Relaxed structures from a DFT study of benzene adsorbed on Mo(110), with half a layer of O in threefold hollows (2×1)

They can include metastable forms and reference structures, such as a clean host or a free molecule. Learned potentials proposed many of the starting structures, and made any amorphous part.

A slab (C6H6Mo64O8), relaxed in r2SCAN+rVV10 with the first 32 atoms held:
84
Lattice="10.8912 0 0 -3.6304 10.2683 0 0 0 29" pbc="T T F"
Mo 0.908 1.284 5
Mo 3.63 1.284 5
Mo 6.353 1.284 5
Mo 9.076 1.284 5
Mo 0 3.851 5
Mo 2.723 3.851 5
Mo 5.446 3.851 5
Mo 8.168 3.851 5
Mo -0.908 6.418 5
Mo 1.815 6.418 5
Mo 4.538 6.418 5
Mo 7.261 6.418 5
Mo -1.815 8.985 5
Mo 0.908 8.985 5
Mo 3.63 8.985 5
Mo 6.353 8.985 5
Mo 0 0 7.223
Mo 2.723 0 7.223
Mo 5.446 0 7.223
Mo 8.168 0 7.223
Mo -0.908 2.567 7.223
Mo 1.815 2.567 7.223
Mo 4.538 2.567 7.223
Mo 7.261 2.567 7.223
Mo -1.815 5.134 7.223
Mo 0.908 5.134 7.223
Mo 3.63 5.134 7.223
Mo 6.353 5.134 7.223
Mo -2.723 7.701 7.223
Mo 0 7.701 7.223
Mo 2.723 7.701 7.223
Mo 5.446 7.701 7.223
Mo 3.611 1.297 9.431
Mo 9.055 1.295 9.426
Mo 2.704 3.867 9.439
Mo 8.149 3.863 9.425
Mo 1.799 6.429 9.436
Mo 7.242 6.432 9.427
Mo 0.888 8.999 9.428
Mo 6.335 9.002 9.427
Mo 0.906 1.292 9.485
Mo 6.345 1.291 9.486
Mo -0.003 3.858 9.482
Mo 5.437 3.86 9.487
Mo -0.911 6.424 9.483
Mo 4.532 6.423 9.489
Mo -1.821 8.992 9.483
Mo 3.624 8.992 9.483
Mo 5.337 0.076 11.636
Mo 10.778 0.078 11.629
Mo 4.431 2.641 11.626
Mo 9.863 2.635 11.617
Mo 8.96 5.216 11.626
Mo 2.612 7.788 11.624
Mo 8.063 7.783 11.626
Mo 1.832 2.536 11.703
Mo 7.28 2.531 11.697
Mo 0.922 5.107 11.708
Mo 6.378 5.102 11.69
Mo 3.513 5.203 11.664
Mo 0.017 7.673 11.695
Mo 5.467 7.674 11.69
Mo -0.891 10.238 11.697
Mo 4.553 10.235 11.699
O 1.3 0.906 12.815
O 6.746 0.909 12.819
O 0.371 3.474 12.788
O 5.853 3.477 12.815
O -0.524 6.052 12.81
O 4.975 6.064 12.814
O -1.417 8.615 12.815
O 4.03 8.607 12.816
H 4.412 4.226 14.53
H 3.205 6.384 14.629
C 3.363 4.245 14.799
C 2.678 5.463 14.853
H 3.238 2.119 15.11
C 2.707 3.065 15.146
C 1.349 5.494 15.274
H 0.817 6.437 15.32
C 1.382 3.102 15.565
C 0.708 4.317 15.635
H 0.873 2.182 15.825
H -0.328 4.344 15.953

A slab (C6H6Mo64O8), relaxed in r2SCAN+rVV10 with the first 32 atoms held:
84
Lattice="10.8912 0 0 -3.6304 10.2683 0 0 0 29" pbc="T T F"
Mo 0.908 1.284 5
Mo 3.63 1.284 5
Mo 6.353 1.284 5
Mo 9.076 1.284 5
Mo 0 3.851 5
Mo 2.723 3.851 5
Mo 5.446 3.851 5
Mo 8.168 3.851 5
Mo -0.908 6.418 5
Mo 1.815 6.418 5
Mo 4.538 6.418 5
Mo 7.261 6.418 5
Mo -1.815 8.985 5
Mo 0.908 8.985 5
Mo 3.63 8.985 5
Mo 6.353 8.985 5
Mo 0 0 7.223
Mo 2.723 0 7.223
Mo 5.446 0 7.223
Mo 8.168 0 7.223
Mo -0.908 2.567 7.223
Mo 1.815 2.567 7.223
Mo 4.538 2.567 7.223
Mo 7.261 2.567 7.223
Mo -1.815 5.134 7.223
Mo 0.908 5.134 7.223
Mo 3.63 5.134 7.223
Mo 6.353 5.134 7.223
Mo -2.723 7.701 7.223
Mo 0 7.701 7.223
Mo 2.723 7.701 7.223
Mo 5.446 7.701 7.223
Mo 3.612 1.298 9.426
Mo 9.061 1.295 9.436
Mo 2.705 3.869 9.426
Mo 8.149 3.865 9.429
Mo 1.794 6.43 9.426
Mo 7.242 6.431 9.432
Mo 0.888 8.998 9.425
Mo 6.335 9.002 9.44
Mo 0.901 1.289 9.488
Mo 6.35 1.29 9.483
Mo -0.006 3.858 9.483
Mo 5.44 3.858 9.483
Mo -0.916 6.426 9.486
Mo 4.537 6.426 9.485
Mo -1.824 8.995 9.487
Mo 3.628 8.992 9.482
Mo 5.33 0.083 11.626
Mo 4.434 2.649 11.626
Mo 9.873 2.654 11.625
Mo 3.518 5.213 11.629
Mo 8.968 5.21 11.637
Mo 2.602 7.769 11.616
Mo 8.062 7.776 11.627
Mo 10.773 0.069 11.666
Mo 1.838 2.544 11.688
Mo 7.279 2.538 11.696
Mo 0.923 5.103 11.698
Mo 6.371 5.104 11.697
Mo 0.019 7.666 11.696
Mo 5.462 7.67 11.702
Mo -0.883 10.238 11.689
Mo 4.552 10.24 11.707
O 1.348 0.937 12.811
O 6.74 0.916 12.812
O 0.399 3.475 12.815
O 5.844 3.48 12.815
O -0.516 6.045 12.819
O 4.931 6.039 12.814
O -1.405 8.613 12.815
O 4.001 8.607 12.788
H -2.772 9.511 14.508
H 10.379 1.297 14.667
C 7.074 9.442 14.776
C 9.927 0.331 14.868
H 7.122 7.305 15.02
C 6.515 8.202 15.085
C 8.602 0.245 15.296
H 7.998 1.141 15.372
C 5.193 8.122 15.507
C 4.427 9.278 15.621
H 4.757 7.157 15.735
H 3.395 9.212 15.943

A slab (C6H6Mo64O8), relaxed in r2SCAN+rVV10 with the first 32 atoms held:
84
Lattice="10.8912 0 0 -3.6304 10.2683 0 0 0 29" pbc="T T F"
Mo 0.908 1.284 5
Mo 3.63 1.284 5
Mo 6.353 1.284 5
Mo 9.076 1.284 5
Mo 0 3.851 5
Mo 2.723 3.851 5
Mo 5.446 3.851 5
Mo 8.168 3.851 5
Mo -0.908 6.418 5
Mo 1.815 6.418 5
Mo 4.538 6.418 5
Mo 7.261 6.418 5
Mo -1.815 8.985 5
Mo 0.908 8.985 5
Mo 3.63 8.985 5
Mo 6.353 8.985 5
Mo 0 0 7.223
Mo 2.723 0 7.223
Mo 5.446 0 7.223
Mo 8.168 0 7.223
Mo -0.908 2.567 7.223
Mo 1.815 2.567 7.223
Mo 4.538 2.567 7.223
Mo 7.261 2.567 7.223
Mo -1.815 5.134 7.223
Mo 0.908 5.134 7.223
Mo 3.63 5.134 7.223
Mo 6.353 5.134 7.223
Mo -2.723 7.701 7.223
Mo 0 7.701 7.223
Mo 2.723 7.701 7.223
Mo 5.446 7.701 7.223
Mo 3.611 1.297 9.432
Mo 9.055 1.296 9.426
Mo 2.704 3.867 9.44
Mo 8.149 3.864 9.426
Mo 1.8 6.43 9.436
Mo 7.242 6.432 9.427
Mo 0.889 8.999 9.429
Mo 6.335 9.003 9.426
Mo 0.906 1.292 9.484
Mo 6.345 1.292 9.487
Mo -0.002 3.858 9.482
Mo 5.437 3.861 9.487
Mo -0.911 6.424 9.483
Mo 4.532 6.423 9.488
Mo -1.821 8.992 9.483
Mo 3.624 8.993 9.483
Mo 5.337 0.076 11.637
Mo 10.778 0.079 11.628
Mo 4.431 2.641 11.629
Mo 9.862 2.635 11.617
Mo 8.96 5.218 11.626
Mo 2.613 7.787 11.625
Mo 8.064 7.783 11.626
Mo 1.832 2.536 11.703
Mo 7.28 2.532 11.697
Mo 0.923 5.106 11.707
Mo 6.378 5.105 11.689
Mo 3.513 5.203 11.665
Mo 0.019 7.672 11.697
Mo 5.468 7.678 11.688
Mo -0.89 10.237 11.697
Mo 4.553 10.237 11.698
O 1.301 0.904 12.813
O 6.745 0.911 12.819
O 0.371 3.471 12.788
O 5.856 3.479 12.815
O -0.519 6.05 12.813
O 4.976 6.073 12.811
O -1.417 8.614 12.815
O 4.03 8.609 12.815
H 4.511 4.415 14.518
H 3.073 6.421 14.704
C 3.469 4.309 14.786
C 2.654 5.439 14.895
H 3.587 2.171 14.998
C 2.95 3.046 15.075
C 1.333 5.303 15.321
H 0.699 6.177 15.41
C 1.631 2.916 15.494
C 0.829 4.046 15.627
H 1.226 1.935 15.707
H -0.2 3.942 15.948

A slab (C6H6Mo64O8), relaxed in r2SCAN+rVV10 with the first 32 atoms held:
84
Lattice="10.8912 0 0 -3.6304 10.2683 0 0 0 29" pbc="T T F"
Mo 0.908 1.284 5
Mo 3.63 1.284 5
Mo 6.353 1.284 5
Mo 9.076 1.284 5
Mo 0 3.851 5
Mo 2.723 3.851 5
Mo 5.446 3.851 5
Mo 8.168 3.851 5
Mo -0.908 6.418 5
Mo 1.815 6.418 5
Mo 4.538 6.418 5
Mo 7.261 6.418 5
Mo -1.815 8.985 5
Mo 0.908 8.985 5
Mo 3.63 8.985 5
Mo 6.353 8.985 5
Mo 0 0 7.223
Mo 2.723 0 7.223
Mo 5.446 0 7.223
Mo 8.168 0 7.223
Mo -0.908 2.567 7.223
Mo 1.815 2.567 7.223
Mo 4.538 2.567 7.223
Mo 7.261 2.567 7.223
Mo -1.815 5.134 7.223
Mo 0.908 5.134 7.223
Mo 3.63 5.134 7.223
Mo 6.353 5.134 7.223
Mo -2.723 7.701 7.223
Mo 0 7.701 7.223
Mo 2.723 7.701 7.223
Mo 5.446 7.701 7.223
Mo 3.612 1.297 9.429
Mo 9.056 1.299 9.428
Mo 2.705 3.867 9.434
Mo 8.149 3.864 9.428
Mo 1.8 6.431 9.437
Mo 7.242 6.432 9.428
Mo 0.889 9 9.429
Mo 6.335 9.003 9.427
Mo 0.904 1.292 9.483
Mo 6.346 1.292 9.486
Mo -0.005 3.86 9.483
Mo 5.436 3.862 9.486
Mo -0.912 6.425 9.482
Mo 4.531 6.424 9.489
Mo -1.821 8.993 9.483
Mo 3.623 8.992 9.485
Mo 5.337 0.079 11.635
Mo 10.783 0.084 11.63
Mo 4.427 2.645 11.627
Mo 9.867 2.642 11.628
Mo 8.959 5.217 11.629
Mo 2.61 7.787 11.633
Mo 8.06 7.784 11.626
Mo 1.827 2.536 11.688
Mo 7.277 2.537 11.698
Mo 0.921 5.107 11.697
Mo 6.376 5.103 11.692
Mo 3.513 5.198 11.665
Mo 0.016 7.673 11.695
Mo 5.466 7.677 11.687
Mo -0.888 10.239 11.698
Mo 4.557 10.244 11.696
O 1.308 0.914 12.814
O 6.746 0.913 12.818
O 0.388 3.47 12.809
O 5.844 3.482 12.814
O -0.52 6.052 12.813
O 4.955 6.065 12.798
O -1.418 8.616 12.813
O 4.04 8.623 12.809
H 1.054 5.302 14.455
H 2.474 3.292 14.703
C 2.089 5.408 14.759
C 2.886 4.272 14.924
H 1.965 7.546 14.975
C 2.591 6.666 15.09
C 4.176 4.397 15.428
H 4.798 3.519 15.552
C 3.882 6.787 15.587
C 4.67 5.653 15.76
H 4.276 7.766 15.831
H 5.678 5.754 16.144

A slab (C6H6Mo64O8), relaxed in rev-vdW-DF2 with the first 32 atoms held:
84
Lattice="10.9054 0 0 -3.6351 10.2817 0 0 0 29.0377" pbc="T T F"
Mo 0.909 1.286 5.007
Mo 3.635 1.286 5.007
Mo 6.361 1.286 5.007
Mo 9.088 1.286 5.007
Mo 0 3.856 5.007
Mo 2.727 3.856 5.007
Mo 5.453 3.856 5.007
Mo 8.179 3.856 5.007
Mo -0.909 6.426 5.007
Mo 1.817 6.426 5.007
Mo 4.544 6.426 5.007
Mo 7.27 6.426 5.007
Mo -1.817 8.997 5.007
Mo 0.909 8.997 5.007
Mo 3.635 8.997 5.007
Mo 6.361 8.997 5.007
Mo 0 0 7.232
Mo 2.727 0 7.232
Mo 5.453 0 7.232
Mo 8.179 0 7.232
Mo -0.909 2.57 7.232
Mo 1.817 2.57 7.232
Mo 4.544 2.57 7.232
Mo 7.27 2.57 7.232
Mo -1.817 5.141 7.232
Mo 0.909 5.141 7.232
Mo 3.635 5.141 7.232
Mo 6.361 5.141 7.232
Mo -2.727 7.711 7.232
Mo 0 7.711 7.232
Mo 2.727 7.711 7.232
Mo 5.453 7.711 7.232
Mo 3.615 1.301 9.438
Mo 9.071 1.298 9.446
Mo 2.707 3.874 9.437
Mo 8.159 3.871 9.44
Mo 1.795 6.439 9.437
Mo 7.25 6.44 9.443
Mo 0.888 9.01 9.437
Mo 6.342 9.013 9.449
Mo 0.901 1.291 9.5
Mo 6.356 1.292 9.496
Mo -0.008 3.864 9.495
Mo 5.446 3.863 9.495
Mo -0.918 6.434 9.498
Mo 4.541 6.435 9.496
Mo -1.827 9.006 9.498
Mo 3.631 9.004 9.495
Mo 5.335 0.09 11.642
Mo 4.436 2.659 11.643
Mo 9.884 2.662 11.642
Mo 3.519 5.226 11.643
Mo 2.603 7.787 11.634
Mo 8.068 7.793 11.644
Mo 10.786 0.077 11.675
Mo 7.282 2.548 11.707
Mo 1.832 2.554 11.7
Mo 0.915 5.117 11.708
Mo 6.372 5.117 11.707
Mo 8.976 5.224 11.651
Mo 0.011 7.685 11.706
Mo 5.462 7.687 11.712
Mo -0.894 10.26 11.7
Mo 4.552 10.259 11.716
O 1.344 0.941 12.834
O 6.756 0.92 12.837
O 0.403 3.485 12.839
O 5.856 3.489 12.839
O -0.513 6.058 12.843
O 4.94 6.051 12.836
O -1.403 8.63 12.838
O 4.013 8.622 12.814
H -2.733 9.559 14.615
H 10.315 1.258 14.823
C 7.125 9.425 14.884
C 9.917 0.257 15.006
H 7.294 7.277 15.067
C 6.632 8.143 15.153
C 8.592 0.085 15.422
H 7.933 0.95 15.518
C 5.308 7.976 15.563
C 4.477 9.089 15.706
H 4.922 6.975 15.761
H 3.44 8.956 16.022

A slab (C6H6Mo64O8), relaxed in vdW-DF2 with the first 32 atoms held:
84
Lattice="11.1831 0 0 -3.7277 10.5435 0 0 0 29.7772" pbc="T T F"
Mo 0.932 1.318 5.134
Mo 3.727 1.318 5.134
Mo 6.523 1.318 5.134
Mo 9.319 1.318 5.134
Mo 0 3.954 5.134
Mo 2.796 3.954 5.134
Mo 5.592 3.954 5.134
Mo 8.387 3.954 5.134
Mo -0.932 6.59 5.134
Mo 1.864 6.59 5.134
Mo 4.66 6.59 5.134
Mo 7.456 6.59 5.134
Mo -1.864 9.226 5.134
Mo 0.932 9.226 5.134
Mo 3.727 9.226 5.134
Mo 6.523 9.226 5.134
Mo 0 0 7.417
Mo 2.796 0 7.417
Mo 5.592 0 7.417
Mo 8.387 0 7.417
Mo -0.932 2.636 7.417
Mo 1.864 2.636 7.417
Mo 4.66 2.636 7.417
Mo 7.456 2.636 7.417
Mo -1.864 5.272 7.417
Mo 0.932 5.272 7.417
Mo 3.727 5.272 7.417
Mo 6.523 5.272 7.417
Mo -2.796 7.907 7.417
Mo 0 7.907 7.417
Mo 2.796 7.907 7.417
Mo 5.592 7.907 7.417
Mo 0.928 1.325 9.74
Mo 3.708 1.335 9.68
Mo 6.521 1.325 9.74
Mo 9.3 1.334 9.685
Mo -0.004 3.962 9.74
Mo 2.776 3.973 9.68
Mo 5.589 3.962 9.74
Mo 8.367 3.97 9.682
Mo -0.936 6.598 9.741
Mo 1.841 6.605 9.68
Mo 4.66 6.598 9.74
Mo 7.435 6.606 9.684
Mo -1.868 9.234 9.742
Mo 0.912 9.242 9.68
Mo 3.728 9.234 9.737
Mo 6.504 9.243 9.687
Mo 5.459 0.091 11.943
Mo 4.534 2.724 11.942
Mo 10.122 2.725 11.944
Mo 3.595 5.36 11.943
Mo 9.189 5.357 11.948
Mo 2.658 7.985 11.935
Mo 8.259 7.991 11.946
Mo 11.05 0.084 11.955
Mo 1.9 2.606 12.006
Mo 7.489 2.599 12.014
Mo 0.961 5.235 12.014
Mo 6.555 5.234 12.013
Mo 0.032 7.868 12.012
Mo 5.623 7.869 12.013
Mo -0.895 10.507 12.007
Mo 4.69 10.507 12.014
O 1.367 0.946 13.127
O 6.933 0.929 13.136
O 0.41 3.562 13.137
O 6.002 3.564 13.137
O -0.527 6.2 13.14
O 5.067 6.196 13.134
O -1.446 8.839 13.136
O 4.12 8.83 13.113
H -2.654 9.957 15.268
H 10.627 1.276 15.458
C 7.493 9.746 15.495
C 10.296 0.253 15.599
H 7.791 7.613 15.611
C 7.073 8.422 15.686
C 5.228 10.522 15.906
H 8.238 0.787 15.98
C 5.732 8.149 15.989
H 5.405 7.125 16.12
C 4.813 9.2 16.104
H 3.775 8.986 16.326
